Relaxed structures from a DFT study of CF2 adsorbed on bare β-Mo2N(001)

They can include metastable forms and reference structures, such as a clean host or a free molecule. Learned potentials proposed many of the starting structures, and made any amorphous part.

A slab (64 Mo and 32 N atoms), relaxed in vdW-DF2 with the first 48 atoms held:
96
Lattice="12.3616 0 0 0 12.3616 0 0 0 23.6647" pbc="T T F"
Mo 3.091 0 5.145
Mo 9.271 0 5.145
Mo 0 3.091 5.145
Mo 6.181 3.091 5.145
Mo 3.091 6.181 5.145
Mo 9.271 6.181 5.145
Mo 0 9.271 5.145
Mo 6.181 9.271 5.145
N 4.635 1.545 5.259
N 10.817 1.545 5.259
N 1.545 4.635 5.259
N 7.726 4.635 5.259
N 4.635 7.726 5.259
N 10.817 7.726 5.259
N 1.545 10.817 5.259
N 7.726 10.817 5.259
Mo 0 0 5.372
Mo 6.181 0 5.372
Mo 3.091 3.091 5.372
Mo 9.271 3.091 5.372
Mo 0 6.181 5.372
Mo 6.181 6.181 5.372
Mo 3.091 9.271 5.372
Mo 9.271 9.271 5.372
Mo 1.545 1.545 7.177
Mo 7.726 1.545 7.177
Mo 4.635 4.635 7.177
Mo 10.817 4.635 7.177
Mo 1.545 7.726 7.177
Mo 7.726 7.726 7.177
Mo 4.635 10.817 7.177
Mo 10.817 10.817 7.177
N 3.091 0 7.29
N 9.271 0 7.29
N 0 3.091 7.29
N 6.181 3.091 7.29
N 3.091 6.181 7.29
N 9.271 6.181 7.29
N 0 9.271 7.29
N 6.181 9.271 7.29
Mo 4.635 1.545 7.404
Mo 10.817 1.545 7.404
Mo 1.545 4.635 7.404
Mo 7.726 4.635 7.404
Mo 4.635 7.726 7.404
Mo 10.817 7.726 7.404
Mo 1.545 10.817 7.404
Mo 7.726 10.817 7.404
N 4.607 4.611 9.347
N 10.82 4.633 9.336
N 10.841 10.844 9.347
Mo 0.043 0.02 9.361
Mo 2.894 0.199 9.401
N 7.72 1.542 9.351
Mo 3.07 3.047 9.363
Mo 9.251 3.116 9.432
Mo 12.336 6.2 9.432
N 1.548 7.733 9.352
N 7.714 7.738 9.369
N 4.562 10.89 9.392
Mo 6.165 6.169 9.466
Mo 3.111 9.285 9.47
Mo 9.282 9.286 9.465
Mo 6.167 12.341 9.467
Mo 0.068 3.021 9.571
Mo 6.182 3.091 9.601
Mo 3.097 6.194 9.594
Mo 9.264 6.186 9.599
Mo 6.168 9.282 9.601
Mo 12.358 9.267 9.601
Mo 9.255 12.352 9.594
Mo 1.519 1.569 11.337
Mo 10.83 1.558 11.263
Mo 1.53 4.62 11.264
Mo 7.736 4.628 11.302
Mo 4.64 7.749 11.331
Mo 10.821 7.714 11.302
Mo 7.699 10.81 11.33
Mo 4.622 1.556 11.37
Mo 7.697 1.551 11.399
Mo 10.823 4.625 11.371
Mo 4.693 4.661 11.396
Mo 7.724 7.723 11.411
Mo 1.536 7.751 11.399
Mo 1.532 10.827 11.371
Mo 10.786 10.756 11.395
N 12.302 0.027 11.534
N 3.06 3.148 11.537
Mo 4.737 10.706 11.461
N 3.113 12.336 11.451
N 6.228 0 11.697
N 9.268 3.097 11.656
N 6.202 6.195 11.702
N 12.351 6.179 11.656
N 3.085 9.217 11.702
N 9.253 9.246 11.7
